Relaxed crystal structures

TaI4Br (Pmmn), relaxed in r2SCAN+rVV10:
{"group": "Pmmn", "origin": 2, "cell": {"a": 8.298, "b": 9.186, "c": 6.961}, "sites": [["Ta", "2a", 0.25, 0.25, 0.1604], ["I", "4e", 0.25, 0.5447, 0.1537], ["I", "4f", 0.5204, 0.25, 0.3591], ["Br", "2a", 0.25, 0.25, 0.8123]]}

Hg2IBr (I4mm), relaxed in r2SCAN+rVV10:
{"group": "I4mm", "cell": {"a": 4.766, "c": 11.489}, "sites": [["Hg", "2a", 0, 0, 0.114], ["Hg", "2a", 0, 0, 0.8881], ["Br", "2a", 0, 0, 0.3408], ["I", "2a", 0, 0, 0.6496]]}

HgIBr (Cm), relaxed in r2SCAN+rVV10:
{"group": "Cm", "cell": {"a": 7.147, "b": 4.575, "c": 6.692, "beta": 101.32}, "sites": [["Hg", "2a", 0, 0, 0], ["Br", "2a", 0.3105, 0, 0.2514], ["I", "2a", 0.6752, 0, 0.7275]]}

TaI5 (C2/m), relaxed in r2SCAN+rVV10:
{"group": "C2/m", "cell": {"a": 7.028, "b": 20.15, "c": 6.584, "beta": 91.51}, "sites": [["Ta", "4g", 0, 0.1101, 0], ["I", "4i", 0.8446, 0, 0.2296], ["I", "8j", 0.8325, 0.1937, 0.2484], ["I", "8j", 0.3151, 0.0993, 0.2451]]}

HgIBr (Pmc21), relaxed in r2SCAN+rVV10:
{"group": "Pmc2_1", "cell": {"a": 4.516, "b": 7.11, "c": 13.404}, "sites": [["Hg", "2a", 0, 0.3509, 0], ["Br", "2a", 0, 0.0865, 0.1247], ["I", "2a", 0, 0.3758, 0.3652], ["Hg", "2b", 0.5, 0.8585, 0.0054], ["I", "2b", 0.5, 0.5857, 0.14], ["Br", "2b", 0.5, 0.8808, 0.3796]]}

HgIBr (Pmn21), relaxed in r2SCAN+rVV10:
{"group": "Pmn2_1", "cell": {"a": 4.553, "b": 7.072, "c": 13.262}, "sites": [["Hg", "2a", 0, 0.0735, 0], ["Br", "2a", 0, 0.809, 0.1261], ["I", "2a", 0, 0.3479, 0.8641], ["Hg", "2a", 0, 0.4192, 0.5063], ["I", "2a", 0, 0.6943, 0.6424], ["Br", "2a", 0, 0.1521, 0.3811]]}

HgIBr (C2/m), relaxed in r2SCAN+rVV10:
{"group": "C2/m", "cell": {"a": 14.288, "b": 4.525, "c": 7.078, "beta": 111.01}, "sites": [["Hg", "4i", 0.2453, 0, 0.7488], ["Br", "4i", 0.3715, 0, 0.1042], ["I", "4i", 0.1113, 0, 0.375]]}

IBr (Cmcm), relaxed in r2SCAN+rVV10:
{"group": "Cmcm", "cell": {"a": 6.884, "b": 4.889, "c": 8.668}, "sites": [["I", "4a", 0, 0, 0], ["Br", "4c", 0, 0.3367, 0.25]]}
